Relaxed structures from a DFT study of the Ga vacancy at the threading edge (a-type) dislocation in GaN (P63mc)

They can include metastable forms and reference structures, such as a clean host or a free molecule. Learned potentials proposed many of the starting structures, and made any amorphous part.

The defect in the dipole's cell (Ga339N340, charge -1), relaxed in r2SCAN:
679
Lattice="27.1054 0 -0.0001 1.511 27.6512 -0.0001 0 0 10.3674" pbc="T T T"
Ga 16.187 1.615 0.001
Ga 19.518 1.555 0
Ga 26.241 1.743 -0.001
Ga 12.822 1.767 0.002
Ga 2.551 1.925 0
Ga 9.429 1.942 0.002
Ga 17.88 4.295 0
Ga 21.162 4.279 -0.001
Ga 14.591 4.389 -0.001
Ga 4.121 4.729 0.002
Ga 7.868 4.752 0.004
Ga 19.522 7.014 0.001
Ga 22.721 7.033 -0.001
Ga 16.334 7.081 0.001
Ga 13.168 7.218 -0.001
Ga 10.045 7.407 0
Ga 17.975 9.812 0.005
Ga 21.076 9.771 0.003
Ga 24.169 9.847 0.001
Ga 14.915 9.957 0.006
Ga 27.197 10.045 0.001
Ga 11.9 10.142 0.005
Ga 8.973 10.424 0
Ga 19.522 12.545 0.004
Ga 22.583 12.559 -0.001
Ga 16.507 12.711 0.008
Ga 13.512 12.913 0.006
Ga 10.535 13.135 0.005
Ga 4.453 13.272 0
Ga 7.519 13.294 0.003
Ga 18.073 15.444 0.018
Ga 15.1 15.684 0.008
Ga 12.097 15.876 0.008
Ga 2.891 15.979 0.001
Ga 9.056 16.023 0.006
Ga 5.971 16.062 0.003
Ga 16.769 18.438 0.017
Ga 13.732 18.616 0.011
Ga 4.37 18.798 0.002
Ga 7.511 18.819 0.004
Ga 10.642 18.753 0.007
Ga 23.123 21.116 0.018
Ga 15.632 21.283 0.017
Ga 12.368 21.446 0.006
Ga 9.128 21.54 0.003
Ga 5.885 21.554 0.001
Ga 17.553 23.88 0.011
Ga 14.166 24.067 0.003
Ga 10.82 24.22 0.002
Ga 7.506 24.277 0
Ga 19.343 26.496 0
Ga 15.949 26.655 0.005
Ga 26.123 26.651 0
Ga 2.431 26.83 -0.001
Ga 12.561 26.831 0.003
Ga 5.83 26.983 -0.001
Ga 9.178 26.984 0
Ga 19.679 18.13 0.051
Ga 18.953 21.087 0.09
N 17.978 9.817 1.95
N 21.08 9.773 1.947
N 24.176 9.849 1.944
N 27.213 10.054 1.944
N 3.037 10.379 1.926
N 8.945 10.427 1.929
N 5.99 10.655 1.904
N 19.529 12.551 1.939
N 22.583 12.561 1.933
N 16.519 12.732 1.95
N 25.583 12.778 1.937
N 1.436 13.072 1.937
N 10.539 13.147 1.944
N 4.439 13.299 1.932
N 7.53 13.322 1.934
N 21.05 15.235 1.906
N 18.091 15.482 1.949
N 24.014 15.476 1.921
N 26.967 15.79 1.935
N 12.103 15.892 1.949
N 2.882 15.996 1.939
N 9.065 16.039 1.946
N 5.971 16.075 1.943
N 22.446 18.111 1.89
N 16.767 18.464 1.948
N 25.327 18.497 1.921
N 1.26 18.696 1.938
N 4.373 18.802 1.946
N 7.514 18.822 1.95
N 26.453 21.311 1.947
N 19.521 1.536 1.965
N 16.19 1.595 1.967
N 22.857 1.574 1.964
N 12.816 1.75 1.968
N 26.243 1.714 1.965
N 2.555 1.9 1.968
N 9.421 1.923 1.97
N 5.992 2.081 1.976
N 17.88 4.282 1.962
N 21.166 4.265 1.961
N 24.474 4.332 1.961
N 14.583 4.378 1.965
N 0.729 4.487 1.965
N 11.241 4.54 1.968
N 4.166 4.703 1.974
N 7.817 4.727 1.976
N 19.524 7.009 1.956
N 22.736 7.027 1.955
N 16.322 7.079 1.958
N 25.959 7.139 1.955
N 13.121 7.223 1.96
N 2.094 7.358 1.954
N 9.893 7.42 1.958
N 5.213 7.798 1.954
N 6.782 7.811 1.956
N 14.911 9.97 1.953
N 11.881 10.157 1.951
N 13.518 12.932 1.951
N 15.107 15.707 1.951
N 19.746 18.23 1.953
N 13.729 18.627 1.952
N 10.644 18.76 1.951
N 18.858 21.132 1.977
N 23.097 21.056 1.965
N 15.601 21.281 1.965
N 12.359 21.439 1.959
N 2.63 21.47 1.952
N 5.886 21.544 1.955
N 9.125 21.532 1.957
N 21.03 23.673 1.972
N 24.504 23.848 1.963
N 17.528 23.891 1.971
N 14.155 24.053 1.965
N 27.924 24.057 1.958
N 4.184 24.21 1.96
N 10.816 24.203 1.964
N 7.505 24.26 1.962
N 19.35 26.475 1.97
N 22.711 26.467 1.968
N 15.942 26.642 1.968
N 26.121 26.614 1.964
N 2.429 26.798 1.963
N 12.558 26.81 1.967
N 5.825 26.957 1.967
N 9.18 26.961 1.969
Ga 21.643 19.75 2.488
Ga 17.847 0.677 2.593
Ga 21.191 0.671 2.591
Ga 14.472 0.825 2.595
Ga 24.574 0.805 2.591
Ga 0.88 0.986 2.593
Ga 11.088 0.998 2.596
Ga 4.304 1.161 2.592
Ga 7.682 1.165 2.593
Ga 16.215 3.441 2.594
Ga 19.519 3.381 2.593
Ga 22.83 3.419 2.592
Ga 12.88 3.589 2.595
Ga 26.182 3.554 2.593
Ga 2.481 3.742 2.597
Ga 9.5 3.767 2.599
Ga 5.995 3.961 2.599
Ga 17.907 6.125 2.595
Ga 21.135 6.106 2.594
Ga 14.685 6.222 2.595
Ga 24.376 6.172 2.593
Ga 0.531 6.325 2.592
Ga 11.451 6.383 2.595
Ga 3.82 6.529 2.593
Ga 8.177 6.555 2.597
Ga 19.519 8.849 2.597
Ga 16.402 8.923 2.599
Ga 22.652 8.865 2.595
Ga 25.762 8.976 2.596
Ga 13.329 9.07 2.6
Ga 1.703 9.187 2.597
Ga 10.296 9.255 2.601
Ga 4.613 9.556 2.592
Ga 7.381 9.576 2.593
Ga 21.059 11.603 2.594
Ga 17.98 11.653 2.599
Ga 24.139 11.681 2.593
Ga 14.959 11.822 2.599
Ga 27.153 11.9 2.591
Ga 11.957 12.013 2.597
Ga 3.008 12.203 2.593
Ga 8.98 12.251 2.596
Ga 5.991 12.413 2.594
Ga 19.512 14.37 2.594
Ga 22.586 14.375 2.587
Ga 16.536 14.584 2.597
Ga 25.576 14.614 2.584
Ga 13.551 14.787 2.597
Ga 1.431 14.907 2.589
Ga 10.545 14.983 2.597
Ga 4.445 15.106 2.594
Ga 7.513 15.129 2.596
Ga 21.029 17.014 2.566
Ga 23.983 17.297 2.575
Ga 18.192 17.355 2.587
Ga 15.205 17.562 2.599
Ga 26.905 17.63 2.584
Ga 12.154 17.733 2.596
Ga 2.843 17.821 2.59
Ga 5.95 17.898 2.593
Ga 9.068 17.865 2.595
Ga 17.226 20.283 2.571
Ga 24.889 20.29 2.558
Ga 13.944 20.459 2.587
Ga 28.145 20.515 2.578
Ga 4.28 20.629 2.587
Ga 10.723 20.591 2.591
Ga 7.506 20.652 2.591
Ga 19.197 22.879 2.589
Ga 22.812 22.897 2.587
Ga 15.802 23.105 2.586
Ga 26.269 23.135 2.582
Ga 2.538 23.3 2.586
Ga 12.455 23.272 2.59
Ga 5.857 23.378 2.589
Ga 9.151 23.367 2.591
Ga 21.024 25.552 2.589
Ga 17.605 25.711 2.593
Ga 24.444 25.696 2.585
Ga 14.217 25.885 2.593
Ga 27.865 25.891 2.588
Ga 4.157 26.05 2.59
Ga 10.843 26.044 2.592
Ga 7.505 26.103 2.591
N 21.675 19.901 4.436
N 17.911 6.13 4.549
N 21.129 6.113 4.547
N 14.709 6.221 4.549
N 24.352 6.178 4.545
N 0.451 6.318 4.542
N 11.534 6.369 4.546
N 3.565 6.488 4.524
N 8.439 6.512 4.526
N 19.517 8.842 4.541
N 16.403 8.91 4.543
N 22.647 8.859 4.539
N 13.344 9.05 4.542
N 25.746 8.965 4.536
N 1.665 9.166 4.533
N 10.337 9.23 4.538
N 4.542 9.541 4.505
N 7.457 9.56 4.506
N 17.97 11.632 4.538
N 21.059 11.589 4.533
N 24.146 11.667 4.531
N 14.945 11.792 4.54
N 27.16 11.881 4.532
N 11.95 11.988 4.542
N 3.006 12.195 4.525
N 8.984 12.242 4.529
N 5.992 12.376 4.515
N 19.504 14.345 4.526
N 22.592 14.359 4.517
N 16.505 14.536 4.536
N 25.588 14.597 4.522
N 13.531 14.758 4.542
N 1.442 14.892 4.529
N 10.532 14.967 4.539
N 4.453 15.088 4.529
N 7.504 15.11 4.532
N 21.045 17 4.486
N 18.098 17.249 4.514
N 23.983 17.288 4.498
N 15.172 17.53 4.545
N 26.907 17.613 4.527
N 12.137 17.717 4.544
N 2.846 17.81 4.534
N 5.947 17.891 4.538
N 9.057 17.855 4.541
N 17.15 20.261 4.54
N 24.893 20.3 4.515
N 13.924 20.459 4.55
N 28.148 20.521 4.537
N 4.279 20.636 4.544
N 10.714 20.594 4.549
N 7.501 20.658 4.547
N 26.274 23.165 4.55
N 2.54 23.326 4.55
N 17.844 0.706 4.56
N 21.194 0.701 4.558
N 24.579 0.843 4.555
N 14.47 0.855 4.559
N 0.882 1.02 4.557
N 11.085 1.027 4.561
N 4.31 1.197 4.563
N 7.675 1.2 4.564
N 19.518 3.4 4.554
N 22.829 3.441 4.553
N 16.215 3.459 4.556
N 12.887 3.605 4.557
N 26.176 3.577 4.554
N 2.469 3.759 4.561
N 9.512 3.779 4.564
N 5.995 4.022 4.575
N 19.219 22.969 4.564
N 22.832 22.953 4.559
N 15.796 23.136 4.559
N 12.448 23.295 4.556
N 5.856 23.397 4.551
N 9.147 23.385 4.553
N 21.029 25.591 4.566
N 17.605 25.749 4.562
N 24.454 25.744 4.553
N 14.211 25.919 4.559
N 27.871 25.929 4.553
N 4.163 26.083 4.556
N 7.503 26.128 4.556
N 10.835 26.074 4.559
N 20.306 19.87 4.988
Ga 4.887 7.715 5.088
Ga 7.114 7.734 5.091
Ga 22.402 18.133 5.139
Ga 18.879 21.112 5.116
Ga 23.156 21.106 5.132
Ga 16.187 1.615 5.185
Ga 19.518 1.555 5.183
Ga 22.856 1.599 5.183
Ga 26.241 1.743 5.182
Ga 12.821 1.768 5.186
Ga 2.551 1.925 5.183
Ga 9.428 1.942 5.185
Ga 5.994 2.114 5.181
Ga 17.88 4.295 5.184
Ga 21.162 4.28 5.183
Ga 24.465 4.349 5.181
Ga 14.591 4.389 5.183
Ga 0.709 4.502 5.179
Ga 11.263 4.548 5.181
Ga 4.121 4.73 5.185
Ga 7.868 4.752 5.188
Ga 19.522 7.015 5.185
Ga 22.721 7.033 5.183
Ga 16.334 7.081 5.185
Ga 25.913 7.142 5.181
Ga 13.168 7.218 5.183
Ga 1.947 7.35 5.18
Ga 10.045 7.407 5.184
Ga 17.975 9.812 5.189
Ga 21.076 9.772 5.186
Ga 24.169 9.847 5.186
Ga 14.915 9.957 5.188
Ga 27.197 10.046 5.184
Ga 11.9 10.142 5.188
Ga 3.014 10.378 5.18
Ga 8.972 10.424 5.183
Ga 5.992 10.579 5.17
Ga 19.522 12.547 5.189
Ga 22.582 12.56 5.185
Ga 16.505 12.709 5.188
Ga 25.588 12.768 5.18
Ga 13.511 12.912 5.188
Ga 1.444 13.062 5.181
Ga 10.534 13.135 5.188
Ga 4.453 13.272 5.184
Ga 7.519 13.294 5.186
Ga 21.043 15.255 5.188
Ga 18.064 15.443 5.185
Ga 24.011 15.469 5.173
Ga 15.098 15.684 5.189
Ga 26.973 15.773 5.178
Ga 12.095 15.876 5.19
Ga 2.891 15.979 5.184
Ga 9.055 16.023 5.189
Ga 5.97 16.062 5.186
Ga 19.654 18.096 5.188
Ga 16.767 18.439 5.19
Ga 25.307 18.484 5.174
Ga 13.728 18.617 5.189
Ga 1.253 18.687 5.181
Ga 4.37 18.798 5.184
Ga 7.511 18.819 5.187
Ga 10.64 18.753 5.189
Ga 15.613 21.283 5.176
Ga 26.456 21.324 5.164
Ga 12.362 21.446 5.184
Ga 2.63 21.483 5.177
Ga 9.126 21.54 5.185
Ga 5.885 21.554 5.182
Ga 21.012 23.703 5.192
Ga 17.544 23.895 5.191
Ga 24.51 23.898 5.183
Ga 14.162 24.071 5.185
Ga 27.925 24.089 5.18
Ga 4.186 24.234 5.181
Ga 10.818 24.221 5.185
Ga 7.506 24.278 5.184
Ga 19.343 26.496 5.183
Ga 22.71 26.493 5.181
Ga 15.946 26.66 5.187
Ga 26.123 26.652 5.181
Ga 2.431 26.83 5.182
Ga 12.56 26.833 5.186
Ga 5.83 26.984 5.182
Ga 9.178 26.984 5.184
N 19.52 1.536 7.148
N 22.856 1.575 7.148
N 26.246 1.72 7.148
N 17.88 4.282 7.146
N 21.165 4.265 7.145
N 24.474 4.333 7.145
N 14.584 4.377 7.148
N 0.73 4.49 7.148
N 19.525 7.01 7.14
N 22.736 7.028 7.139
N 16.322 7.079 7.142
N 25.958 7.141 7.139
N 13.12 7.22 7.144
N 2.094 7.359 7.138
N 9.892 7.419 7.141
N 5.213 7.798 7.138
N 6.782 7.81 7.14
N 17.979 9.818 7.134
N 21.08 9.776 7.13
N 24.174 9.854 7.129
N 14.908 9.963 7.136
N 27.213 10.053 7.127
N 11.88 10.154 7.134
N 3.037 10.378 7.11
N 8.944 10.425 7.113
N 5.99 10.654 7.088
N 19.53 12.559 7.123
N 22.578 12.574 7.118
N 16.508 12.712 7.13
N 25.584 12.775 7.12
N 13.514 12.926 7.134
N 1.437 13.07 7.12
N 10.537 13.145 7.127
N 4.439 13.298 7.116
N 7.529 13.32 7.118
N 21.043 15.286 7.104
N 18.052 15.433 7.122
N 24.022 15.471 7.103
N 15.092 15.695 7.134
N 26.972 15.785 7.119
N 12.095 15.889 7.132
N 2.885 15.994 7.123
N 9.062 16.038 7.129
N 5.971 16.073 7.126
N 19.565 18.079 7.109
N 22.477 18.143 7.051
N 16.709 18.45 7.134
N 25.355 18.503 7.111
N 13.697 18.629 7.133
N 1.276 18.697 7.122
N 4.378 18.802 7.129
N 7.512 18.823 7.133
N 10.631 18.761 7.134
N 18.584 21.168 7.083
N 23.45 21.172 7.068
N 15.509 21.301 7.134
N 26.557 21.336 7.12
N 12.328 21.447 7.139
N 2.663 21.478 7.132
N 5.893 21.547 7.137
N 9.118 21.535 7.14
N 24.541 23.894 7.148
N 14.143 24.062 7.147
N 27.941 24.073 7.141
N 4.19 24.215 7.143
N 10.812 24.208 7.147
N 7.505 24.263 7.146
N 26.131 26.63 7.147
N 2.435 26.805 7.147
N 16.19 1.594 7.151
N 12.816 1.749 7.151
N 2.557 1.903 7.151
N 9.421 1.924 7.154
N 5.993 2.083 7.159
N 11.241 4.54 7.152
N 4.167 4.704 7.157
N 7.817 4.727 7.16
N 21.033 23.648 7.164
N 17.517 23.891 7.155
N 19.349 26.469 7.154
N 22.711 26.466 7.152
N 15.941 26.641 7.152
N 12.556 26.813 7.15
N 5.827 26.96 7.151
N 9.179 26.963 7.152
Ga 19.923 19.935 7.578
Ga 23.994 17.295 7.743
Ga 22.137 19.96 7.693
Ga 17.848 0.674 7.776
Ga 21.189 0.671 7.774
Ga 14.472 0.825 7.779
Ga 24.579 0.815 7.775
Ga 0.882 0.991 7.777
Ga 11.087 1 7.78
Ga 4.305 1.163 7.775
Ga 7.681 1.167 7.776
Ga 16.215 3.44 7.778
Ga 19.519 3.381 7.777
Ga 22.83 3.42 7.776
Ga 12.88 3.589 7.779
Ga 26.184 3.558 7.776
Ga 2.482 3.744 7.781
Ga 9.499 3.768 7.783
Ga 5.995 3.962 7.783
Ga 17.907 6.125 7.779
Ga 21.135 6.107 7.778
Ga 14.685 6.221 7.779
Ga 24.375 6.173 7.776
Ga 0.53 6.327 7.775
Ga 11.45 6.382 7.778
Ga 3.82 6.529 7.777
Ga 8.176 6.555 7.78
Ga 19.52 8.85 7.781
Ga 16.402 8.922 7.783
Ga 22.652 8.867 7.779
Ga 25.76 8.978 7.78
Ga 13.327 9.066 7.784
Ga 1.702 9.186 7.781
Ga 10.295 9.254 7.784
Ga 4.613 9.556 7.776
Ga 7.381 9.575 7.777
Ga 21.059 11.607 7.778
Ga 17.981 11.654 7.782
Ga 24.135 11.687 7.776
Ga 14.951 11.81 7.784
Ga 27.153 11.898 7.775
Ga 11.953 12.009 7.781
Ga 3.009 12.201 7.776
Ga 8.978 12.249 7.78
Ga 5.991 12.412 7.778
Ga 19.512 14.382 7.776
Ga 22.576 14.394 7.769
Ga 16.509 14.55 7.784
Ga 25.579 14.61 7.768
Ga 13.537 14.779 7.781
Ga 1.435 14.903 7.773
Ga 10.539 14.979 7.781
Ga 4.446 15.104 7.778
Ga 7.512 15.127 7.78
Ga 21.031 17.094 7.754
Ga 18.065 17.253 7.805
Ga 15.152 17.548 7.781
Ga 26.923 17.623 7.768
Ga 12.132 17.729 7.781
Ga 2.853 17.818 7.774
Ga 5.952 17.896 7.777
Ga 9.061 17.863 7.78
Ga 17.018 20.277 7.788
Ga 25.048 20.318 7.762
Ga 13.886 20.461 7.777
Ga 28.198 20.52 7.766
Ga 4.296 20.63 7.772
Ga 10.706 20.592 7.776
Ga 7.506 20.652 7.775
Ga 19.156 22.886 7.782
Ga 22.877 22.916 7.759
Ga 15.778 23.115 7.771
Ga 26.294 23.15 7.761
Ga 2.547 23.306 7.768
Ga 12.446 23.277 7.774
Ga 5.86 23.38 7.773
Ga 9.149 23.369 7.775
Ga 21.026 25.543 7.771
Ga 17.603 25.714 7.78
Ga 24.458 25.721 7.773
Ga 14.213 25.891 7.778
Ga 27.872 25.902 7.772
Ga 10.842 26.047 7.776
Ga 4.16 26.054 7.773
Ga 7.505 26.105 7.775
N 17.844 0.705 9.743
N 21.194 0.702 9.742
N 24.579 0.842 9.74
N 14.471 0.851 9.743
N 0.882 1.02 9.742
N 11.086 1.026 9.745
N 4.31 1.197 9.747
N 7.675 1.199 9.748
N 19.518 3.4 9.738
N 22.829 3.441 9.737
N 16.215 3.459 9.739
N 12.887 3.604 9.741
N 26.176 3.577 9.738
N 2.47 3.759 9.745
N 9.512 3.779 9.748
N 17.911 6.13 9.732
N 21.129 6.113 9.731
N 14.709 6.221 9.732
N 24.352 6.178 9.729
N 0.451 6.318 9.726
N 11.535 6.369 9.73
N 3.565 6.488 9.707
N 8.439 6.512 9.71
N 19.517 8.842 9.725
N 16.403 8.91 9.726
N 22.647 8.858 9.723
N 13.344 9.05 9.726
N 25.747 8.964 9.72
N 1.666 9.165 9.717
N 10.337 9.23 9.722
N 4.542 9.54 9.688
N 7.457 9.56 9.69
N 17.97 11.632 9.721
N 21.059 11.588 9.717
N 24.146 11.666 9.713
N 14.946 11.793 9.726
N 27.162 11.88 9.716
N 11.95 11.988 9.726
N 3.006 12.195 9.708
N 8.985 12.242 9.713
N 5.993 12.376 9.699
N 19.5 14.342 9.706
N 22.595 14.357 9.697
N 16.51 14.539 9.725
N 25.592 14.593 9.707
N 13.532 14.758 9.727
N 1.443 14.892 9.713
N 10.533 14.967 9.723
N 4.453 15.088 9.714
N 7.505 15.111 9.716
N 21.037 17.001 9.666
N 18.114 17.255 9.733
N 23.987 17.278 9.674
N 15.174 17.529 9.727
N 26.908 17.613 9.71
N 12.138 17.718 9.729
N 2.847 17.81 9.719
N 5.948 17.891 9.723
N 9.058 17.855 9.726
N 20.257 19.847 9.688
N 21.804 19.843 9.721
N 17.177 20.259 9.745
N 24.886 20.308 9.731
N 13.933 20.459 9.74
N 28.148 20.523 9.729
N 4.28 20.636 9.73
N 10.717 20.594 9.735
N 7.502 20.658 9.732
N 19.229 22.939 9.745
N 22.838 22.945 9.736
N 15.799 23.13 9.741
N 26.276 23.164 9.731
N 2.541 23.325 9.734
N 12.449 23.293 9.74
N 5.857 23.397 9.735
N 9.147 23.385 9.737
N 21.03 25.593 9.746
N 17.609 25.74 9.746
N 24.454 25.744 9.742
N 14.213 25.917 9.743
N 27.871 25.93 9.738
N 4.163 26.083 9.74
N 7.504 26.128 9.741
N 10.836 26.073 9.743
N 5.995 4.022 9.759
Ga 4.887 7.715 10.272
Ga 7.114 7.734 10.275
Ga 22.409 18.091 10.346
Ga 22.856 1.599 10.366
Ga 5.995 2.114 10.365
Ga 24.465 4.349 10.365
Ga 0.709 4.502 10.363
Ga 11.264 4.547 10.364
Ga 25.913 7.142 10.364
Ga 1.948 7.349 10.364
Ga 3.014 10.378 10.364
Ga 5.992 10.579 10.354
Ga 25.589 12.765 10.364
Ga 1.444 13.062 10.365
Ga 21.041 15.252 10.354
Ga 24.015 15.464 10.355
Ga 26.973 15.773 10.362
Ga 25.304 18.479 10.355
Ga 1.253 18.686 10.365
Ga 26.452 21.326 10.361
Ga 2.629 21.484 10.365
Ga 21.012 23.708 10.362
Ga 24.51 23.893 10.362
Ga 27.925 24.087 10.363
Ga 4.186 24.233 10.365
Ga 22.709 26.494 10.365
